Relaxed structures from a DFT study of MoO2Cl2 adsorbed on Si0.5Ge0.5(100), with OH on each dimer's Si and H on its Ge, on alternate sides of the row

They can include metastable forms and reference structures, such as a clean host or a free molecule. Learned potentials proposed many of the starting structures, and made any amorphous part.

A slab (Cl2Ge28H24MoO6Si28), relaxed in r2SCAN+rVV10 with the first 32 atoms held:
89
Lattice="11.0667 0 0 0 11.0667 0 0 0 32" pbc="T T F"
H 3.598 0.842 5.015
H 9.121 0.841 5.006
H 4.704 1.916 5.021
H 10.257 1.954 5.036
H 0.807 3.582 5.037
H 6.372 3.599 5.017
H 1.93 4.685 5.029
H 7.483 4.721 5.046
H 9.133 6.326 5.044
H 3.584 6.371 5
H 4.724 7.489 5.036
H 10.237 7.505 5.044
H 0.831 9.102 5.049
H 6.342 9.119 5.042
H 1.928 10.234 5.017
H 7.467 10.225 5.018
Ge 2.767 0 5.959
Ge 8.3 0 5.959
Si 0 2.767 5.959
Ge 5.533 2.767 5.959
Ge 2.767 5.533 5.959
Si 8.3 5.533 5.959
Si 0 8.3 5.959
Si 5.533 8.3 5.959
Si 1.383 1.383 7.343
Ge 6.917 1.383 7.343
Si 4.15 4.15 7.343
Ge 9.683 4.15 7.343
Si 1.383 6.917 7.343
Si 6.917 6.917 7.343
Ge 4.15 9.683 7.343
Ge 9.683 9.683 7.343
Si 2.725 2.811 8.675
Si 0.05 5.514 8.704
Ge 5.539 5.523 8.721
Ge 2.756 8.274 8.742
Si 8.258 8.307 8.687
Si 5.543 11.053 8.716
Ge 11.062 0.043 8.757
Ge 8.334 2.738 8.789
Ge 4.117 1.395 9.995
Ge 9.664 6.904 9.984
Si 1.371 4.132 10.135
Si 6.934 4.153 10.07
Si 1.389 9.694 10.05
Si 9.72 1.396 10.229
Ge 4.166 6.906 10.215
Ge 6.905 9.675 10.163
Si 2.739 0.005 11.345
Ge 5.542 2.769 11.399
Si 8.28 5.547 11.353
Ge 11.056 8.318 11.372
Si 0.044 2.765 11.573
Ge 2.74 5.485 11.625
Si 5.543 8.298 11.618
Ge 8.342 11.059 11.635
Si 1.443 1.29 12.84
Ge 9.644 4.239 12.829
Si 6.985 6.842 12.84
Si 4.064 9.763 12.777
Ge 1.302 6.981 12.939
Si 9.771 9.608 12.908
Ge 6.867 1.439 12.971
Ge 4.226 4.074 12.983
Si 4.987 0.432 14.048
Si 6.059 5.094 14.142
Si 10.533 6.028 14.135
Ge 8.805 7.775 14.109
Ge 2.258 8.904 14.116
Si 0.471 10.604 14.107
Ge 3.253 2.166 14.169
Ge 7.805 3.353 14.167
H 8.385 8.127 15.548
H 2.848 2.47 15.616
H 8.292 3.035 15.585
H 2.712 8.571 15.555
O 5.386 10.807 15.566
O 10.85 5.462 15.656
O 5.575 5.554 15.658
H 4.947 9.964 15.738
O 0.085 11.004 15.658
H 10.208 0.053 15.844
O 8.211 0.089 15.915
H 6.203 6.047 16.194
H 0.222 6.052 16.275
Mo 7.066 0.119 17.163
Cl 5.954 2.112 17.18
Cl 6.276 9.073 17.669
O 7.974 0.322 18.555

A slab (Cl2Ge28H24MoO6Si28), relaxed in r2SCAN+rVV10 with the first 32 atoms held:
89
Lattice="11.0667 0 0 0 11.0667 0 0 0 32" pbc="T T F"
H 3.598 0.842 5.015
H 9.121 0.841 5.006
H 4.704 1.916 5.021
H 10.257 1.954 5.036
H 0.807 3.582 5.037
H 6.372 3.599 5.017
H 1.93 4.685 5.029
H 7.483 4.721 5.046
H 9.133 6.326 5.044
H 3.584 6.371 5
H 4.724 7.489 5.036
H 10.237 7.505 5.044
H 0.831 9.102 5.049
H 6.342 9.119 5.042
H 1.928 10.234 5.017
H 7.467 10.225 5.018
Ge 2.767 0 5.959
Ge 8.3 0 5.959
Si 0 2.767 5.959
Ge 5.533 2.767 5.959
Ge 2.767 5.533 5.959
Si 8.3 5.533 5.959
Si 0 8.3 5.959
Si 5.533 8.3 5.959
Si 1.383 1.383 7.343
Ge 6.917 1.383 7.343
Si 4.15 4.15 7.343
Ge 9.683 4.15 7.343
Si 1.383 6.917 7.343
Si 6.917 6.917 7.343
Ge 4.15 9.683 7.343
Ge 9.683 9.683 7.343
Si 2.722 2.809 8.678
Si 0.041 5.521 8.706
Ge 5.537 5.529 8.719
Ge 2.756 8.273 8.739
Si 8.256 8.305 8.693
Si 5.548 11.048 8.713
Ge 0.003 0.041 8.759
Ge 8.337 2.739 8.784
Ge 4.117 1.383 9.984
Ge 9.659 6.906 10.005
Si 1.359 4.138 10.132
Si 6.939 4.158 10.059
Si 1.4 9.694 10.055
Si 9.724 1.4 10.221
Ge 4.16 6.909 10.214
Ge 6.902 9.67 10.171
Ge 5.541 2.772 11.362
Si 8.271 5.54 11.375
Ge 11.058 8.331 11.383
Si 2.771 11.049 11.354
Ge 8.348 0.003 11.622
Si 0.04 2.769 11.575
Ge 2.724 5.49 11.616
Si 5.527 8.296 11.628
Si 1.464 1.295 12.806
Si 4.075 9.749 12.831
Ge 6.846 1.436 12.927
Ge 4.215 4.067 12.936
Ge 9.627 4.216 12.87
Si 6.951 6.83 12.852
Si 9.786 9.644 12.917
Ge 1.318 7.002 12.955
Si 5.028 0.409 14.087
Ge 3.302 2.134 14.106
Si 6.012 5.077 14.147
Si 10.479 6.104 14.06
Ge 8.754 7.827 14.085
Si 0.492 10.654 14.109
Ge 7.754 3.335 14.18
Ge 2.251 8.913 14.162
O 0.076 0.099 15.622
H 2.955 2.396 15.573
H 8.172 2.978 15.617
H 8.407 8.121 15.556
H 2.666 8.546 15.594
O 5.378 10.911 15.603
O 5.592 5.495 15.689
O 10.75 5.747 15.726
H 0.198 1.039 15.809
O 2.301 5.166 15.768
O 0.395 3.157 15.943
H 4.646 5.533 15.873
H 5.762 0.458 16.234
H 10.243 6.265 16.366
Mo 1.15 4.43 16.773
Cl 2.461 3.332 18.264
Cl 0.079 5.579 18.496

A slab (Cl2Ge28H24MoO6Si28), relaxed in r2SCAN+rVV10 with the first 32 atoms held:
89
Lattice="11.0667 0 0 0 11.0667 0 0 0 32" pbc="T T F"
H 3.598 0.842 5.015
H 9.121 0.841 5.006
H 4.704 1.916 5.021
H 10.257 1.954 5.036
H 0.807 3.582 5.037
H 6.372 3.599 5.017
H 1.93 4.685 5.029
H 7.483 4.721 5.046
H 9.133 6.326 5.044
H 3.584 6.371 5
H 4.724 7.489 5.036
H 10.237 7.505 5.044
H 0.831 9.102 5.049
H 6.342 9.119 5.042
H 1.928 10.234 5.017
H 7.467 10.225 5.018
Ge 2.767 0 5.959
Ge 8.3 0 5.959
Si 0 2.767 5.959
Ge 5.533 2.767 5.959
Ge 2.767 5.533 5.959
Si 8.3 5.533 5.959
Si 0 8.3 5.959
Si 5.533 8.3 5.959
Si 1.383 1.383 7.343
Ge 6.917 1.383 7.343
Si 4.15 4.15 7.343
Ge 9.683 4.15 7.343
Si 1.383 6.917 7.343
Si 6.917 6.917 7.343
Ge 4.15 9.683 7.343
Ge 9.683 9.683 7.343
Si 2.736 2.803 8.668
Si 0.038 5.519 8.704
Ge 5.53 5.54 8.724
Ge 2.75 8.282 8.743
Si 8.261 8.293 8.689
Si 5.545 11.053 8.711
Ge 0.005 0.037 8.766
Ge 8.335 2.739 8.786
Ge 4.121 1.386 9.999
Ge 9.653 6.896 10.018
Si 1.379 4.134 10.1
Si 6.933 4.165 10.055
Si 1.401 9.696 10.077
Ge 6.903 9.664 10.145
Si 9.714 1.391 10.222
Ge 4.159 6.931 10.224
Ge 5.547 2.788 11.374
Si 8.251 5.528 11.393
Ge 11.054 8.319 11.393
Si 2.778 11.057 11.381
Si 0.068 2.763 11.527
Ge 2.705 5.507 11.595
Si 5.524 8.343 11.633
Ge 8.335 11.034 11.612
Si 1.451 1.3 12.815
Ge 9.719 4.251 12.805
Si 6.98 6.908 12.849
Ge 6.799 1.377 12.907
Ge 4.166 4.063 12.914
Si 9.768 9.61 12.929
Si 4.088 9.791 12.888
Ge 1.288 6.981 12.963
Ge 8.196 2.93 14.133
Si 5.838 5.266 14.089
Ge 2.253 8.888 14.144
Si 0.492 10.626 14.088
Si 4.97 0.486 14.191
Ge 3.222 2.198 14.163
Si 10.543 6.033 14.193
Ge 8.808 7.777 14.15
O 6.974 4.233 14.771
H 8.75 2.373 15.441
O 0.142 0.174 15.581
H 2.779 2.587 15.576
O 5.205 5.722 15.607
H 8.363 8.147 15.573
H 2.649 8.544 15.59
O 5.351 0.046 15.726
O 10.977 5.59 15.704
H 5.003 6.586 16.002
H 10.29 5.192 16.268
H 10.88 10.656 16.268
H 5.413 0.765 16.374
Mo 6.228 4.268 16.796
O 5.51 2.794 17.11
Cl 8.499 4.305 17.408
Cl 5.768 5.835 18.464

A slab (Cl2Ge28H24MoO6Si28), relaxed in r2SCAN+rVV10 with the first 32 atoms held:
89
Lattice="11.0667 0 0 0 11.0667 0 0 0 32" pbc="T T F"
H 3.598 0.842 5.015
H 9.121 0.841 5.006
H 4.704 1.916 5.021
H 10.257 1.954 5.036
H 0.807 3.582 5.037
H 6.372 3.599 5.017
H 1.93 4.685 5.029
H 7.483 4.721 5.046
H 9.133 6.326 5.044
H 3.584 6.371 5
H 4.724 7.489 5.036
H 10.237 7.505 5.044
H 0.831 9.102 5.049
H 6.342 9.119 5.042
H 1.928 10.234 5.017
H 7.467 10.225 5.018
Ge 2.767 0 5.959
Ge 8.3 0 5.959
Si 0 2.767 5.959
Ge 5.533 2.767 5.959
Ge 2.767 5.533 5.959
Si 8.3 5.533 5.959
Si 0 8.3 5.959
Si 5.533 8.3 5.959
Si 1.383 1.383 7.343
Ge 6.917 1.383 7.343
Si 4.15 4.15 7.343
Ge 9.683 4.15 7.343
Si 1.383 6.917 7.343
Si 6.917 6.917 7.343
Ge 4.15 9.683 7.343
Ge 9.683 9.683 7.343
Si 2.724 2.805 8.665
Si 0.047 5.516 8.702
Ge 5.537 5.529 8.734
Si 8.251 8.312 8.673
Si 5.545 11.05 8.716
Ge 0.009 0.031 8.759
Ge 8.334 2.747 8.789
Ge 2.754 8.275 8.752
Ge 4.103 1.383 9.984
Ge 9.686 6.948 9.965
Si 1.374 4.125 10.12
Si 6.952 4.169 10.089
Si 1.4 9.697 10.079
Si 9.72 1.388 10.209
Ge 4.152 6.903 10.238
Ge 6.901 9.657 10.159
Ge 5.509 2.782 11.368
Si 8.301 5.628 11.35
Ge 11.041 8.341 11.399
Si 2.772 11.054 11.381
Si 0.102 2.707 11.552
Ge 2.701 5.472 11.632
Si 5.541 8.292 11.639
Ge 8.348 11.049 11.606
Ge 9.494 4.035 12.683
Si 4.051 9.71 12.838
Si 1.473 1.265 12.883
Ge 6.732 1.306 12.873
Ge 1.218 6.934 12.944
Si 7.008 6.866 12.876
Si 9.775 9.661 12.941
Ge 4.188 4.06 12.976
Ge 7.629 3.23 14.002
Si 4.965 0.351 14.139
Si 6.03 5.084 14.103
Ge 2.246 8.811 14.118
Ge 3.287 2.139 14.195
Ge 8.725 7.923 14.193
Si 0.532 10.562 14.158
O 10.05 4.786 14.368
Si 10.564 6.374 14.536
H 8.18 8.399 15.544
H 2.665 8.462 15.548
H 2.904 2.476 15.634
O 5.422 10.85 15.616
H 7.835 2.661 15.688
O 5.679 5.429 15.67
O 0.337 10.848 15.752
Mo 9.232 3.622 16.045
H 10.755 0.402 16.122
O 11.045 6.612 16.07
H 5.985 0.32 16.182
H 6.417 5.498 16.29
H 0.476 5.892 16.486
Cl 0.475 3.519 16.567
O 8.393 4.795 16.868
Cl 9.182 1.528 17.207
